Relaxed structures from a DFT study of CHNH2 adsorbed on Ni/Si-terminated NiSi(010) (axes b < a < c)

They can include metastable forms and reference structures, such as a clean host or a free molecule. Learned potentials proposed many of the starting structures, and made any amorphous part.

A slab (CH3NNi40Si40), relaxed in rev-vdW-DF2 with the first 32 atoms held:
85
Lattice="11.2008 0 0 -5.6004 10.3126 0 0 0 22.5" pbc="T T F"
Ni 1.742 0.04 6
Ni 7.342 0.04 6
Si -0.473 0.931 6
Si 5.128 0.931 6
Ni 1.058 2.618 6
Ni 6.659 2.618 6
Si 3.273 3.509 6
Si 8.873 3.509 6
Ni 1.742 5.196 6
Ni 7.343 5.196 6
Si -0.473 6.087 6
Si 5.128 6.087 6
Ni 1.058 7.774 6
Ni 6.659 7.774 6
Si -2.328 8.666 6
Si 3.273 8.666 6
Si 2.328 1.647 7.682
Si 7.928 1.647 7.682
Ni -1.058 2.538 7.682
Ni 4.542 2.538 7.682
Si 0.473 4.225 7.682
Si 6.073 4.225 7.682
Ni -1.742 5.117 7.682
Ni 3.858 5.117 7.682
Si -3.273 6.803 7.682
Si 2.328 6.803 7.682
Ni -1.058 7.695 7.682
Ni 4.542 7.695 7.682
Si 0.473 9.382 7.682
Si 6.073 9.382 7.682
Ni -1.742 10.273 7.682
Ni 3.858 10.273 7.682
Si 5.149 0.949 9.322
Ni 1.032 2.622 9.346
Si 3.255 3.518 9.344
Si 5.161 6.071 9.327
Ni 6.662 7.79 9.322
Si -2.359 8.671 9.327
Si 3.257 8.702 9.322
Ni 1.731 0.055 9.355
Ni 7.357 0.058 9.365
Si -0.494 0.915 9.396
Ni 6.67 2.627 9.356
Si 8.868 3.513 9.365
Ni 1.738 5.204 9.367
Ni 7.342 5.212 9.404
Si -0.468 6.087 9.353
Ni 1.064 7.789 9.376
Ni 4.559 7.699 10.889
Si 2.338 1.665 11.007
Ni 4.519 2.527 11.003
Si 0.428 4.205 11.027
Si 6.039 4.194 11.037
Ni -1.77 5.145 11.048
Ni 3.891 5.132 11.022
Si 2.385 6.813 11.023
Ni -1.077 7.707 10.972
Si 0.435 9.41 11.007
Ni -1.733 10.295 10.957
Si 7.932 1.597 11.079
Ni -1.102 2.533 11.069
Si -3.283 6.877 11.076
Si 6.112 9.337 11.066
Ni 3.911 10.227 11.156
Ni 1.742 5.223 12.513
Ni 1.032 7.809 12.484
Ni 7.319 0.008 12.591
Ni 1.806 0.109 12.559
Ni 6.603 2.614 12.574
Ni 1.096 2.674 12.57
Si 3.221 3.508 12.649
Si 8.686 3.541 12.634
Ni 7.225 5.284 12.552
Si -0.378 6.072 12.623
Si 5.166 0.845 12.692
Si -0.33 0.953 12.672
Si 5.075 6.219 12.694
Ni 6.773 7.883 12.738
Si 3.202 8.521 12.723
Si -2.285 8.715 12.666
C 4.277 7.474 13.979
N 5.555 8.159 14.352
H 5.424 9.155 14.578
H 3.689 7.14 14.851
H 5.99 7.706 15.162

A slab (CH3NNi40Si40), relaxed in rev-vdW-DF2 with the first 32 atoms held:
85
Lattice="11.2008 0 0 -5.6004 10.3126 0 0 0 22.5" pbc="T T F"
Ni 1.742 0.04 6
Ni 7.342 0.04 6
Si -0.473 0.931 6
Si 5.128 0.931 6
Ni 1.058 2.618 6
Ni 6.659 2.618 6
Si 3.273 3.509 6
Si 8.873 3.509 6
Ni 1.742 5.196 6
Ni 7.343 5.196 6
Si -0.473 6.087 6
Si 5.128 6.087 6
Ni 1.058 7.774 6
Ni 6.659 7.774 6
Si -2.328 8.666 6
Si 3.273 8.666 6
Si 2.328 1.647 7.682
Si 7.928 1.647 7.682
Ni -1.058 2.538 7.682
Ni 4.542 2.538 7.682
Si 0.473 4.225 7.682
Si 6.073 4.225 7.682
Ni -1.742 5.117 7.682
Ni 3.858 5.117 7.682
Si -3.273 6.803 7.682
Si 2.328 6.803 7.682
Ni -1.058 7.695 7.682
Ni 4.542 7.695 7.682
Si 0.473 9.382 7.682
Si 6.073 9.382 7.682
Ni -1.742 10.273 7.682
Ni 3.858 10.273 7.682
Si -0.481 0.94 9.345
Ni 1.053 2.619 9.332
Ni 6.647 2.628 9.345
Si 3.261 3.52 9.344
Si 8.857 3.518 9.346
Si -0.462 6.074 9.348
Ni 1.048 7.786 9.346
Si -2.33 8.688 9.34
Si 3.253 8.677 9.338
Ni 1.745 0.047 9.369
Ni 7.337 0.05 9.358
Si 5.134 0.914 9.364
Ni 1.739 5.209 9.388
Ni 7.352 5.209 9.36
Si 5.14 6.104 9.353
Ni 6.676 7.793 9.406
Si 2.346 1.637 11.022
Si 7.897 1.647 11.044
Ni -1.1 2.534 11.011
Ni 4.528 2.53 10.999
Si 0.451 4.174 11.018
Si 6.048 4.215 11.02
Ni 3.869 5.132 11.018
Si 2.332 6.847 11.047
Ni -1.056 7.686 10.974
Ni 4.514 7.716 11.01
Si 6.008 9.43 11.024
Ni 3.839 10.295 11.029
Ni -1.709 5.111 11.067
Si -3.22 6.777 11.056
Si 0.5 9.357 11.078
Ni -1.697 10.265 11.094
Ni 1.753 5.197 12.476
Ni 6.632 7.824 12.478
Ni 1.7 0.095 12.56
Ni 7.328 0.108 12.628
Ni 1.067 2.63 12.566
Ni 6.642 2.674 12.59
Ni 7.328 5.212 12.562
Si 5.219 6.077 12.628
Si -2.459 8.659 12.593
Si -0.442 0.931 12.699
Si 5.193 0.96 12.704
Si 3.208 3.47 12.651
Si 8.779 3.468 12.674
Si -0.369 6.035 12.697
Ni 1.071 7.807 12.685
Si 3.17 8.666 12.656
C -0.362 7.272 14.057
N -1.502 8.222 14.226
H -1.155 9.124 14.599
H -2.199 7.864 14.898
H 0.084 7.026 15.029

A slab (CH3NNi40Si40), relaxed in rev-vdW-DF2 with the first 32 atoms held:
85
Lattice="11.2008 0 0 -5.6004 10.3126 0 0 0 22.5" pbc="T T F"
Ni 1.742 0.04 6
Ni 7.342 0.04 6
Si -0.473 0.931 6
Si 5.128 0.931 6
Ni 1.058 2.618 6
Ni 6.659 2.618 6
Si 3.273 3.509 6
Si 8.873 3.509 6
Ni 1.742 5.196 6
Ni 7.343 5.196 6
Si -0.473 6.087 6
Si 5.128 6.087 6
Ni 1.058 7.774 6
Ni 6.659 7.774 6
Si -2.328 8.666 6
Si 3.273 8.666 6
Si 2.328 1.647 7.682
Si 7.928 1.647 7.682
Ni -1.058 2.538 7.682
Ni 4.542 2.538 7.682
Si 0.473 4.225 7.682
Si 6.073 4.225 7.682
Ni -1.742 5.117 7.682
Ni 3.858 5.117 7.682
Si -3.273 6.803 7.682
Si 2.328 6.803 7.682
Ni -1.058 7.695 7.682
Ni 4.542 7.695 7.682
Si 0.473 9.382 7.682
Si 6.073 9.382 7.682
Ni -1.742 10.273 7.682
Ni 3.858 10.273 7.682
Ni 7.354 0.046 9.342
Si -0.457 0.955 9.334
Si 5.174 0.951 9.304
Ni 6.677 2.65 9.344
Si 3.253 3.536 9.321
Ni 6.657 7.779 9.347
Si -2.356 8.641 9.339
Si 3.255 8.647 9.341
Ni 1.737 0.045 9.364
Ni 1.037 2.643 9.359
Si 8.909 3.517 9.402
Ni 1.724 5.203 9.37
Ni 7.361 5.213 9.377
Si -0.48 6.07 9.375
Si 5.141 6.102 9.35
Ni 1.057 7.769 9.386
Ni -1.722 10.281 10.899
Ni 3.867 10.279 10.936
Si 7.929 1.641 11.03
Si 2.374 1.69 10.97
Ni 4.53 2.559 10.956
Si 6.068 4.225 11.022
Ni 3.879 5.112 11.003
Ni -1.069 7.685 11.019
Ni 4.511 7.702 11.044
Si 6.071 9.333 11.028
Si 0.422 9.391 10.995
Si 0.456 4.181 11.086
Ni -1.726 5.129 11.108
Si -3.31 6.838 11.124
Si 2.36 6.792 11.06
Ni -1.095 2.493 11.159
Ni 1.852 0.091 12.431
Ni 7.232 0.105 12.522
Si 5.075 0.921 12.647
Ni 1.079 2.56 12.581
Ni 6.596 2.629 12.551
Ni 1.783 5.199 12.578
Ni 7.309 5.214 12.599
Si 5.221 6.081 12.61
Ni 1.133 7.88 12.557
Si -0.352 0.715 12.727
Si 3.212 3.423 12.676
Si 8.721 3.47 12.709
Si -0.307 6.123 12.65
Si -2.331 8.682 12.662
Si 3.29 8.847 12.714
Ni 6.666 7.887 12.772
C 4.535 9.648 13.979
N 5.654 8.759 14.405
H 4.001 10.088 14.841
H -4.844 9.297 14.928
H 5.302 8.029 15.038
